Relaxed structures: I4/mmm In(001) on P6222 NbGe2(10-10)

6 cells of In(001) on 2 of NbGe2(10-10), with [100] along [0001]; the film is strained by +2.3% and −0.1% in the plane and −2.2% along its normal. The learned potential PET-MAD placed the film on the substrate, for up to three pairs of terminations. DFT then relaxed up to 6 Å on each side of the interface, with the rest of the substrate held and the rest of the film rigid, and the same atoms of each slab alone.

The interface (Ge36In30Nb18), relaxed in r2SCAN+rVV10:
84
Lattice="0 6.7684 0 -9.9138 0 0 0 0 38.4" pbc="T T F"
Ge -8.887 0.1 7.678
Ge -3.93 0.1 7.678
Ge -5.978 4.42 7.677
Ge -1.022 4.42 7.677
Ge -7.427 2.259 8.318
Ge -2.47 2.259 8.318
Nb -6.237 0.01 9.086
Nb -1.28 0.01 9.086
Nb -8.629 4.504 9.085
Nb -3.672 4.504 9.085
Ge -9.91 2.255 9.561
Ge -4.953 2.255 9.561
Ge -8.691 0.018 10.459
Ge -3.734 0.018 10.459
Ge -6.177 4.491 10.459
Ge -1.22 4.491 10.459
Nb -7.437 2.256 11.244
Nb -2.48 2.256 11.244
Ge -8.705 4.512 11.875
Ge -3.748 4.512 11.875
Ge -6.161 6.767 11.877
Ge -1.204 6.767 11.877
Ge -4.957 2.255 12.549
Ge -0.001 2.255 12.549
Nb -8.675 0 13.335
Nb -3.718 0 13.335
Nb -6.196 4.512 13.335
Nb -1.239 4.512 13.335
Ge -7.435 2.256 14.08
Ge -2.478 2.256 14.08
Ge -8.649 4.52 14.792
Ge -3.693 4.52 14.783
Ge -6.219 6.759 14.793
Ge -1.263 6.761 14.783
Nb -9.909 2.26 15.468
Nb -4.96 2.253 15.464
Ge -8.633 0.011 16.197
Ge -3.693 0.007 16.205
Ge -6.232 4.502 16.202
Ge -1.264 4.506 16.201
Ge -2.479 2.256 16.809
Ge -7.432 2.26 16.855
Nb -6.205 0.005 17.635
Nb -1.214 0.027 17.574
Nb -3.738 4.485 17.578
Nb -8.659 4.512 17.651
Ge -4.937 2.222 18.444
Ge -0.02 2.289 18.437
Ge -8.608 0.001 19.057
Ge -6.235 4.537 19.072
Ge -1.437 4.607 19.078
Ge -3.514 6.663 19.086
Nb -2.475 2.249 19.565
Nb -7.439 2.28 19.634
In -8.759 4.577 20.982
In -6.181 6.739 21.023
In -0.04 1.49 21.282
In -4.903 3.004 21.287
In -2.92 0.397 21.85
In -2.003 4.111 21.838
In -7.512 2.305 23.118
In -0.255 5.922 23.482
In -7.189 5.551 23.721
In -4.199 5.191 23.766
In -4.458 1.89 24.087
In -1.06 2.266 24.104
In -9.491 0.412 26.249
In -6.187 0.412 26.249
In -2.882 0.412 26.249
In -9.491 3.796 26.249
In -6.187 3.796 26.249
In -2.882 3.796 26.249
In -7.838 2.099 28.554
In -4.533 2.099 28.554
In -1.229 2.099 28.554
In -7.838 5.483 28.554
In -4.533 5.483 28.554
In -1.229 5.483 28.554
In -9.49 0.411 30.859
In -6.185 0.411 30.859
In -2.881 0.411 30.859
In -9.49 3.795 30.859
In -6.185 3.795 30.859
In -2.881 3.795 30.859

The strained slab of I4/mmm In(001) alone (In30), relaxed in r2SCAN+rVV10:
30
Lattice="0 6.7684 0 -9.9138 0 0 0 0 22.4" pbc="T T F"
In -9.276 0.489 6.41
In -5.971 0.489 6.41
In -2.667 0.489 6.41
In -9.276 3.873 6.41
In -5.971 3.873 6.41
In -2.667 3.873 6.41
In -7.623 2.181 8.798
In -4.319 2.181 8.798
In -1.014 2.181 8.798
In -7.623 5.565 8.798
In -4.319 5.565 8.798
In -1.014 5.565 8.798
In -9.274 0.487 11.21
In -5.97 0.487 11.21
In -2.665 0.487 11.21
In -9.274 3.872 11.21
In -5.97 3.872 11.21
In -2.665 3.872 11.21
In -7.621 2.174 13.515
In -4.316 2.174 13.515
In -1.012 2.174 13.515
In -7.621 5.558 13.515
In -4.316 5.558 13.515
In -1.012 5.558 13.515
In -9.273 0.486 15.82
In -5.969 0.486 15.82
In -2.664 0.486 15.82
In -9.273 3.87 15.82
In -5.969 3.87 15.82
In -2.664 3.87 15.82

The interface (Ge36In30Nb18), relaxed in r2SCAN+rVV10:
84
Lattice="0 6.7684 0 -9.9138 0 0 0 0 38.4" pbc="T T F"
Nb -4.961 2.248 7.587
Nb -0.004 2.248 7.587
Ge -6.001 4.645 7.807
Ge -1.044 4.645 7.807
Ge -8.852 6.633 7.807
Ge -3.895 6.633 7.807
Ge -7.437 2.259 8.505
Ge -2.48 2.259 8.505
Nb -6.181 0.025 9.411
Nb -1.224 0.025 9.411
Nb -8.687 4.49 9.416
Nb -3.73 4.49 9.416
Ge -9.911 2.255 10.229
Ge -4.954 2.255 10.229
Ge -8.665 0.015 10.753
Ge -3.708 0.015 10.753
Ge -6.204 4.495 10.754
Ge -1.248 4.495 10.754
Nb -7.438 2.256 11.558
Nb -2.481 2.256 11.558
Ge -8.701 4.533 12.222
Ge -3.744 4.533 12.222
Ge -6.165 6.748 12.223
Ge -1.208 6.748 12.223
Ge -4.957 2.256 12.938
Ge 0 2.256 12.938
Nb -8.675 0 13.683
Nb -3.718 0 13.683
Nb -6.196 4.512 13.683
Nb -1.239 4.512 13.683
Ge -7.436 2.255 14.447
Ge -2.48 2.257 14.447
Ge -8.653 4.515 15.134
Ge -3.694 4.519 15.14
Ge -6.224 6.76 15.143
Ge -1.268 6.762 15.149
Nb -4.954 2.261 15.766
Nb -0.005 2.257 15.778
Ge -8.649 0.018 16.544
Ge -3.692 0.022 16.555
Ge -6.237 4.483 16.576
Ge -1.283 4.492 16.559
Ge -2.497 2.243 17.3
Ge -7.448 2.253 17.265
Nb -6.168 0.021 17.933
Nb -8.737 4.499 17.941
Nb -3.76 4.517 17.954
Nb -1.196 6.752 18.011
Ge -4.993 2.279 18.682
Ge -0.001 2.261 18.685
Ge -3.569 0.02 19.417
Ge -1.459 4.442 19.445
Ge -8.505 6.719 19.394
Ge -6.281 4.654 19.468
In -8.271 3.553 20.892
In -1.041 0.279 21.131
In -4.136 4.238 21.196
In -7.458 0.8 21.718
In -4.359 1.182 21.739
In -1.163 3.303 21.965
In -6.227 2.988 23.624
In -9.034 5.352 23.575
In -2.493 5.623 23.666
In -5.778 5.964 23.729
In -9.325 1.831 24.095
In -2.855 2.045 24.187
In -7.779 0.207 26.311
In -4.474 0.207 26.311
In -1.169 0.207 26.311
In -7.779 3.591 26.311
In -4.474 3.591 26.311
In -1.169 3.591 26.311
In -9.43 1.894 28.616
In -6.125 1.894 28.616
In -2.821 1.894 28.616
In -9.43 5.278 28.616
In -6.125 5.278 28.616
In -2.821 5.278 28.616
In -7.777 0.206 30.921
In -4.473 0.206 30.921
In -1.168 0.206 30.921
In -7.777 3.59 30.921
In -4.473 3.59 30.921
In -1.168 3.59 30.921
